Relaxed structures: F-43m InSb(110) on P213 RuSi(110)

1 cell of InSb(110) on 1 of RuSi(110), with [1-10] along [001]; the film is strained by +1.8% and +1.8% in the plane and −1.3% along its normal. The learned potential PET-MAD placed the film on the substrate, for up to three pairs of terminations. DFT then relaxed up to 6 Å on each side of the interface, with the rest of the substrate held and the rest of the film rigid, and the same atoms of each slab alone.

The slab of P213 RuSi(110) alone (28 Ru and 28 Si atoms), relaxed in r2SCAN+rVV10:
56
Lattice="4.7012 0 0 0 6.6485 0 0 0 35.84" pbc="T T F"
Si 2.843 3.233 6.662
Ru 0.525 2.634 7.185
Si 1.895 0.644 7.334
Ru 4.219 0.105 7.932
Ru 1.905 4.997 8.057
Si 4.315 4.452 8.599
Ru 2.921 2.418 8.872
Si 0.439 1.733 9.399
Si 2.789 6.608 9.848
Si 1.956 3.952 10.44
Ru 0.545 5.855 10.444
Ru 1.799 1.663 11.331
Ru 4.146 3.335 11.256
Si 4.288 1.078 12.103
Ru 2.915 5.785 12.103
Si 0.413 4.986 12.687
Si 2.763 3.324 13.181
Si 1.938 0.584 13.765
Ru 0.565 2.525 13.765
Ru 4.136 0 14.564
Ru 1.786 4.986 14.628
Ru 2.915 2.461 15.427
Si 4.288 4.403 15.427
Si 0.413 1.662 16.011
Si 2.763 0 16.505
Si 1.938 3.908 17.089
Ru 0.565 5.85 17.089
Ru 4.136 3.324 17.888
Ru 1.786 1.662 17.953
Si 4.288 1.078 18.751
Ru 2.915 5.785 18.751
Si 0.413 4.986 19.335
Si 2.763 3.324 19.83
Si 1.938 0.584 20.413
Ru 0.565 2.525 20.413
Ru 4.136 0 21.212
Ru 1.786 4.986 21.277
Ru 2.915 2.461 22.076
Si 4.288 4.403 22.076
Si 0.413 1.662 22.659
Si 2.763 0 23.154
Si 1.938 3.908 23.738
Ru 0.565 5.85 23.738
Ru 4.14 3.327 24.503
Ru 1.8 1.656 24.569
Si 4.314 1.033 25.393
Ru 2.905 5.787 25.402
Si 0.427 4.993 26.015
Si 2.804 3.267 26.46
Ru 0.578 2.541 26.955
Si 1.959 0.546 27.261
Ru 4.254 6.624 27.775
Ru 1.857 4.902 27.904
Ru 2.904 2.39 28.645
Si 4.256 4.361 28.59
Si 0.525 1.73 29.191
